Relaxed point defects in Sr5Si2P6 (Pbam)

Each is one defect in a periodic cell, named by the atoms that it adds and removes. Nearby atoms may have rearranged, and its site needn't be the most stable one. Unless it was free, the lattice is the bulk crystal's, which may come from another functional.

Sr in place of one P atom (P35Si12Sr31, charge +4, atomic moments summing to 0.3 μB), loosely relaxed in r2SCAN:
78
Lattice="0 0 11.8788 12.0094 0 0 0 13.6895 0" pbc="T T T"
Sr 11.991 0.012 0.022
Sr 4.508 0.997 0.001
P 10.242 2.429 0.014
Sr 1.39 3.227 0.028
Sr 7.423 3.588 0.013
Sr 10.434 5.809 0.026
Sr 5.963 6.776 0.004
P 7.702 9.233 0.009
Sr 7.508 12.824 0.015
Sr 4.747 9.98 0.122
Sr 10.218 10.472 0.123
Sr 1.403 7.356 0.206
P 2.139 0.863 1.993
Si 9.341 1.345 2.013
P 7.093 1.426 2.008
Si 3.32 5.473 2.043
P 8.12 5.95 1.993
P 3.832 7.716 2.006
Si 8.677 8.133 2.029
P 10.929 8.264 1.97
P 4.925 12.256 1.995
P 9.898 12.821 1.998
P 1.072 5.289 2.079
Si 2.802 12.497 2.369
Sr 11.98 0.012 3.999
Sr 4.633 1.114 3.98
P 10.248 2.458 3.967
Sr 1.439 3.187 4.023
Sr 7.471 3.646 3.982
P 4.244 4.396 3.983
Sr 10.528 5.834 3.988
Sr 6.01 6.838 3.984
Sr 1.48 7.815 3.988
P 7.798 9.284 3.967
Sr 4.613 10.038 4.023
Sr 10.591 10.442 3.98
P 1.835 11.292 4.044
Sr 7.538 12.706 3.995
P 2.185 0.93 5.928
Si 9.339 1.367 5.946
P 1.089 5.398 5.908
Si 3.329 5.516 5.943
Si 8.685 8.16 5.946
P 4.99 12.317 5.937
Si 2.782 12.472 5.881
P 9.875 12.837 5.945
P 7.111 1.465 5.955
P 8.12 5.977 5.97
P 3.871 7.725 5.959
P 10.925 8.259 5.958
Sr 1.442 7.619 7.777
Sr 4.652 10.059 7.849
Sr 10.484 10.499 7.832
P 1.853 11.395 7.773
Sr 11.962 0.068 7.887
Sr 4.626 1.171 7.852
P 10.233 2.469 7.946
Sr 1.406 3.262 7.878
Sr 7.464 3.657 7.936
Sr 10.491 5.851 7.926
Sr 7.529 12.737 7.915
P 4.2 4.47 7.981
Sr 5.989 6.869 7.963
P 7.79 9.298 7.952
Si 2.818 12.677 9.478
P 2.142 1.004 9.86
Si 9.358 1.332 9.908
P 7.102 1.406 9.895
P 0.993 5.343 9.901
Si 3.218 5.524 9.925
P 8.177 6.016 9.913
Si 8.693 8.212 9.903
P 9.933 12.785 9.925
P 3.657 7.857 9.957
P 11.012 8.439 9.955
P 4.868 12.197 9.955
Sr 1.466 10.087 10.288
P 4.17 4.41 11.877

Si in place of one Sr atom (P36Si13Sr29, charge +2), relaxed in r2SCAN:
78
Lattice="0 0 11.8788 12.0094 0 0 0 13.6895 0" pbc="T T T"
Sr 7.453 3.598 0.037
Sr 10.574 5.948 0.035
P 7.797 9.317 0.026
Sr 10.678 10.462 0.046
Sr 7.438 12.703 0.017
P 10.36 2.276 0.196
Si 11.347 0.184 0.404
P 1.372 0.567 1.462
Si 2.414 12.221 1.795
P 1.089 5.393 1.905
Si 3.324 5.499 1.926
P 3.871 7.714 1.948
P 7.065 1.397 2.048
P 8.154 5.956 1.979
Si 8.69 8.186 1.988
P 10.928 8.287 2.015
P 4.649 12.451 1.952
P 9.946 12.9 1.958
Si 9.258 1.399 2.182
Sr 1.385 3.247 3.874
P 4.211 4.377 3.904
Sr 5.996 6.858 3.945
Sr 1.492 7.797 3.909
Sr 4.517 10.083 3.889
P 1.691 11.197 3.901
Sr 4.603 1.042 4.019
Sr 7.41 3.674 4.026
Sr 10.511 5.899 3.991
P 7.767 9.314 3.954
Sr 10.586 10.403 4.029
Sr 7.45 12.643 4.034
P 10.196 2.442 4.074
Sr 11.963 13.653 4.059
P 2.162 0.885 5.787
Si 2.667 12.345 5.85
P 1.083 5.405 5.879
Si 3.324 5.509 5.9
P 3.87 7.719 5.908
P 4.915 12.239 5.895
Si 9.293 1.326 6.036
P 7.066 1.426 5.986
P 8.135 5.983 5.956
Si 8.683 8.191 5.976
P 10.918 8.273 5.991
P 9.83 12.804 6.064
P 1.784 11.27 7.847
Sr 0.102 0.048 7.935
Sr 4.499 1.006 7.866
Sr 1.464 3.253 7.86
P 4.247 4.393 7.881
Sr 10.531 5.871 7.948
Sr 6.01 6.854 7.917
Sr 1.502 7.808 7.878
Sr 4.54 10.046 7.902
Sr 7.359 12.627 7.898
P 10.248 2.462 7.967
Sr 7.427 3.635 7.965
P 7.793 9.313 7.967
Sr 10.633 10.451 7.976
P 2.195 0.91 9.799
P 1.091 5.418 9.842
Si 2.657 12.386 9.843
P 7.205 1.338 9.928
Si 9.407 1.395 9.938
Si 3.333 5.501 9.86
P 8.162 5.951 9.927
P 3.885 7.708 9.882
Si 8.696 8.181 9.935
P 10.927 8.284 9.931
P 4.923 12.276 9.861
P 10.384 13.052 10.312
Sr 1.381 3.181 11.744
P 1.72 11.142 11.712
Sr 4.432 0.988 11.802
Sr 1.517 7.819 11.818
P 4.235 4.357 11.854
Sr 6.005 6.846 11.869
Sr 4.555 10.107 11.861

Si in place of one Sr atom (P36Si13Sr29, charge +1, atomic moments summing to 0.4 μB), loosely relaxed in r2SCAN:
78
Lattice="0 0 11.8788 12.0094 0 0 0 13.6895 0" pbc="T T T"
Sr 10.569 5.936 0.037
P 7.8 9.314 0.027
Sr 10.689 10.511 0.045
Sr 7.472 12.741 0.034
Sr 7.505 3.575 0.052
P 10.324 2.264 0.21
Si 11.327 0.187 0.393
P 1.394 0.599 1.518
Si 2.418 12.248 1.793
P 1.081 5.394 1.896
Si 3.313 5.498 1.914
P 3.871 7.712 1.944
P 4.659 12.453 1.939
P 8.158 5.958 1.985
Si 8.693 8.187 1.987
P 10.93 8.292 2.011
P 9.945 12.888 1.987
P 7.088 1.398 2.07
Si 9.307 1.402 2.224
Sr 1.374 3.234 3.854
P 4.208 4.378 3.895
Sr 5.996 6.855 3.942
Sr 1.492 7.797 3.901
Sr 4.517 10.093 3.874
P 1.695 11.205 3.9
Sr 4.597 1.03 4.001
Sr 7.418 3.657 4.039
Sr 10.514 5.894 3.993
P 7.768 9.309 3.955
Sr 10.578 10.416 4.028
Sr 7.468 12.666 4.045
P 10.202 2.429 4.117
Sr 11.958 13.654 4.059
P 2.158 0.883 5.799
P 1.081 5.398 5.87
Si 3.319 5.507 5.89
P 3.869 7.717 5.904
P 4.918 12.234 5.882
Si 2.669 12.344 5.861
Si 9.307 1.332 6.035
P 7.065 1.418 5.999
P 8.135 5.984 5.956
Si 8.682 8.191 5.982
P 10.917 8.275 5.992
P 9.827 12.795 6.047
Sr 1.459 3.242 7.848
P 1.778 11.255 7.844
Sr 0.074 0.033 7.947
Sr 4.515 0.983 7.863
P 10.235 2.441 7.934
P 4.239 4.396 7.875
Sr 10.529 5.865 7.948
Sr 6.01 6.854 7.918
Sr 1.499 7.806 7.871
Sr 4.552 10.059 7.893
Sr 7.427 3.627 7.972
P 7.793 9.312 7.971
Sr 10.618 10.467 7.985
Sr 7.425 12.674 7.964
P 2.195 0.908 9.798
P 1.083 5.412 9.834
Si 2.658 12.385 9.84
P 7.18 1.368 9.938
Si 9.415 1.391 9.886
Si 3.323 5.499 9.863
P 8.165 5.95 9.927
P 3.882 7.707 9.876
Si 8.7 8.179 9.939
P 10.929 8.289 9.938
P 4.922 12.269 9.866
P 10.273 13.009 10.228
Sr 1.346 3.152 11.738
P 1.734 11.151 11.71
Sr 4.444 1.008 11.795
Sr 1.515 7.826 11.814
P 4.223 4.356 11.851
Sr 6.007 6.833 11.867
Sr 4.563 10.109 11.858

P in place of one Si atom (P73Si23Sr60, charge +1), relaxed in r2SCAN:
156
Lattice="12.0094 0 11.8788 -12.0094 0 11.8788 0 -13.6895 11.8788" pbc="T T T"
P 1.777 -2.451 3.967
Sr 0.004 -0.002 3.956
P -1.089 -5.414 5.939
Si 2.681 -1.324 5.945
P -2.133 -0.877 5.942
Sr 1.482 -5.863 7.923
Sr 4.576 -3.614 7.916
Sr -1.43 -3.232 7.921
Sr -4.519 -0.979 7.929
P 1.784 -2.442 7.951
P 1.091 -8.274 9.902
P 3.864 -5.957 9.902
Si -3.325 -5.51 9.901
P -1.083 -5.405 9.906
P -7.092 -1.426 9.894
P 4.93 -1.428 9.917
Si 2.705 -1.296 9.901
P -2.135 -0.882 9.898
Sr 7.519 -0.977 11.849
P -1.779 -11.243 11.885
Sr 1.435 -10.464 11.877
Sr -1.483 -7.824 11.877
Sr 1.478 -5.892 11.888
P -4.232 -4.393 11.88
P 7.777 -4.388 11.881
Sr -7.441 -3.615 11.879
Sr 4.58 -3.644 11.871
Sr -1.456 -3.235 11.887
Sr -4.531 -0.978 11.877
Sr -12.005 -0.002 11.88
P 1.785 -2.431 11.953
P 2.136 -12.808 13.858
Si -2.681 -12.372 13.858
P 1.094 -8.28 13.857
Si 3.333 -8.181 13.857
P -3.866 -7.728 13.858
P -8.145 -5.972 13.857
P 3.869 -5.965 13.857
Si -3.327 -5.517 13.858
Si 8.682 -5.513 13.858
P -1.088 -5.415 13.857
P -7.093 -1.427 13.858
P 4.819 -1.392 13.857
Si -9.331 -1.328 13.858
P 2.669 -1.315 13.857
P -2.139 -0.878 13.856
P 9.87 -0.889 13.857
Sr 4.52 -12.707 15.833
P -1.78 -11.244 15.83
Sr 1.435 -10.464 15.837
Sr -4.566 -10.071 15.832
P -7.78 -9.3 15.838
P 4.229 -9.296 15.839
Sr -1.483 -7.824 15.838
Sr 6.011 -6.853 15.837
Sr -6.005 -6.844 15.838
Sr -10.528 -5.865 15.834
Sr 1.478 -5.891 15.827
P -4.232 -4.394 15.836
P 7.777 -4.388 15.835
Sr -7.441 -3.615 15.836
Sr 4.58 -3.644 15.843
Sr -1.456 -3.236 15.829
Sr 10.586 -3.236 15.834
P 1.784 -2.433 15.769
Sr -4.531 -0.978 15.837
Sr 7.518 -0.978 15.865
P 2.138 -12.807 17.821
Si -2.673 -12.356 17.819
P -4.914 -12.257 17.818
P 7.095 -12.261 17.818
P 1.091 -8.273 17.813
Si -8.68 -8.174 17.82
Si 3.328 -8.172 17.815
P -3.862 -7.723 17.816
P 8.145 -7.723 17.819
P -8.145 -5.964 17.818
P 3.865 -5.956 17.811
Si -3.324 -5.511 17.815
Si 8.683 -5.512 17.82
P -1.083 -5.406 17.81
P -7.092 -1.425 17.821
P 4.929 -1.428 17.799
Si 2.703 -1.298 17.812
P -2.136 -0.882 17.816
Sr 0.002 -13.686 19.795
Sr -7.478 -12.697 19.813
Sr 4.532 -12.696 19.781
P -1.774 -11.236 19.797
Sr -10.573 -10.455 19.808
Sr 1.436 -10.454 19.784
Sr -4.569 -10.068 19.799
Sr 7.441 -10.067 19.795
P -7.778 -9.292 19.799
P 4.232 -9.292 19.793
Sr -1.482 -7.819 19.794
Sr 10.528 -7.819 19.802
Sr -6.002 -6.841 19.797
Sr 6.007 -6.841 19.797
Sr 1.482 -5.863 19.791
P -4.227 -4.389 19.795
P 7.782 -4.389 19.798
Sr 4.575 -3.615 19.799
Sr -1.43 -3.232 19.795
P 1.784 -2.443 19.766
Sr -4.519 -0.979 19.785
P -9.871 -12.808 21.772
P 2.144 -12.796 21.79
Si -2.677 -12.357 21.774
Si 9.337 -12.354 21.775
P -4.913 -12.26 21.775
P 7.096 -12.256 21.776
P 1.09 -8.274 21.772
Si -8.681 -8.173 21.778
Si 3.329 -8.175 21.772
P -3.866 -7.722 21.777
P 8.146 -7.722 21.779
P 3.864 -5.965 21.774
Si -3.328 -5.512 21.774
P -1.09 -5.413 21.777
Si 2.681 -1.326 21.77
P -2.133 -0.876 21.772
Sr -0.034 -13.681 23.745
Sr 4.556 -12.664 23.731
Sr 1.431 -10.447 23.737
P 1.777 -2.452 23.75
Sr -7.489 -12.707 23.761
P -1.774 -11.23 23.757
Sr -4.574 -10.074 23.756
Sr 7.444 -10.07 23.762
P -7.78 -9.297 23.754
P 4.229 -9.301 23.756
Sr -1.485 -7.818 23.757
Sr -5.999 -6.853 23.757
Sr 6.004 -6.844 23.756
Sr 1.481 -5.865 23.758
Sr -1.424 -3.235 23.76
P 2.159 -12.877 25.736
Si -2.679 -12.356 25.736
P -4.914 -12.261 25.736
P 7.079 -12.293 25.736
P 1.092 -8.296 25.736
Si 3.329 -8.181 25.736
P -3.865 -7.724 25.736
P -1.091 -5.416 25.736
Sr -0.035 -13.682 27.727
Sr 4.556 -12.665 27.742
P -1.774 -11.231 27.715
Sr 1.432 -10.447 27.735
Sr -4.574 -10.074 27.716
Sr -1.485 -7.819 27.716
P 2.142 -12.797 29.681
Si -2.677 -12.358 29.698
P 1.09 -8.273 29.7
Sr 0.003 -13.686 31.676
P -1.774 -11.236 31.674
